Relaxed crystal structures

CaMgGe2O6 (R3), relaxed in r2SCAN:
{"group": "R3", "cell": {"a": 5.065, "c": 14.286}, "sites": [["Ca", "3a", 0, 0, 0.361], ["Mg", "3a", 0, 0, 0.6323], ["Ge", "3a", 0, 0, 0.1494], ["Ge", "3a", 0, 0, 0.8361], ["O", "9b", 0.3209, 0.0174, 0.2321], ["O", "9b", 0.681, 0.9309, 0.7492]]}

CaGa2GeO6 (P21/c), relaxed in r2SCAN:
{"group": "P2_1/n", "cell": {"a": 10.039, "b": 8.786, "c": 5.441, "beta": 104.92}, "sites": [["Ca", "4e", 0.0005, 0.3154, 0.2521], ["Ga", "4e", -0.0038, 0.9079, 0.26], ["Ge", "4e", 0.2878, 0.1027, 0.2152], ["Ga", "4e", 0.284, 0.9025, 0.7171], ["O", "4e", 0.1058, 0.0899, 0.1174], ["O", "4e", 0.097, 0.9133, 0.6258], ["O", "4e", 0.365, 0.2752, 0.3334], ["O", "4e", 0.3704, 0.73, 0.846], ["O", "4e", 0.3629, 0.0391, 0.9773], ["O", "4e", 0.3597, 0.976, 0.4662]]}

CaGa2SiO6 (C2), relaxed in r2SCAN:
{"group": "C2", "cell": {"a": 9.834, "b": 8.74, "c": 5.384, "beta": 105.46}, "sites": [["Ca", "2a", 0, 0.312, 0], ["Ca", "2b", 0, 0.6833, 0.5], ["Ga", "2a", 0, 0.9052, 0], ["Ga", "2b", 0, 0.0899, 0.5], ["Si", "4c", 0.2917, 0.0951, 0.9698], ["Ga", "4c", 0.2844, 0.8993, 0.4637], ["O", "4c", 0.1187, 0.0848, 0.8864], ["O", "4c", 0.0924, 0.9118, 0.3631], ["O", "4c", 0.3588, 0.2609, 0.0665], ["O", "4c", 0.3735, 0.7267, 0.5955], ["O", "4c", 0.3554, 0.0351, 0.7369], ["O", "4c", 0.3595, 0.9811, 0.2146]]}

CaGa2SiO6 (P21), relaxed in r2SCAN:
{"group": "P2_1", "cell": {"a": 8.786, "b": 8.271, "c": 8.893, "beta": 120.47}, "sites": [["Ca", "2a", 0.335, 0.25, 0.6602], ["Ca", "2a", 0.6583, 0.18, 0.3441], ["Si", "2a", 0.3378, 0.0483, 0.0204], ["Si", "2a", 0.9707, 0.0452, 0.3284], ["Ga", "2a", 0.6778, 0.0375, 0.6632], ["Ga", "2a", 0.6615, 0.9379, 0.9803], ["Ga", "2a", 0.0255, 0.9257, 0.7025], ["Ga", "2a", 0.2883, 0.9341, 0.3172], ["O", "2a", 0.3949, 0.2299, 0.1019], ["O", "2a", 0.8792, 0.2242, 0.2902], ["O", "2a", 0.7406, 0.2349, 0.6168], ["O", "2a", 0.5344, 0.9606, 0.0982], ["O", "2a", 0.2253, 0.9559, 0.0897], ["O", "2a", 0.2258, 0.0566, 0.8066], ["O", "2a", 0.1853, 0.0585, 0.4221], ["O", "2a", 0.9039, 0.9645, 0.4562], ["O", "2a", 0.8898, 0.9419, 0.1519], ["O", "2a", 0.8574, 0.8979, 0.7544], ["O", "2a", 0.5613, 0.0625, 0.7844], ["O", "2a", 0.5318, 0.9681, 0.43]]}
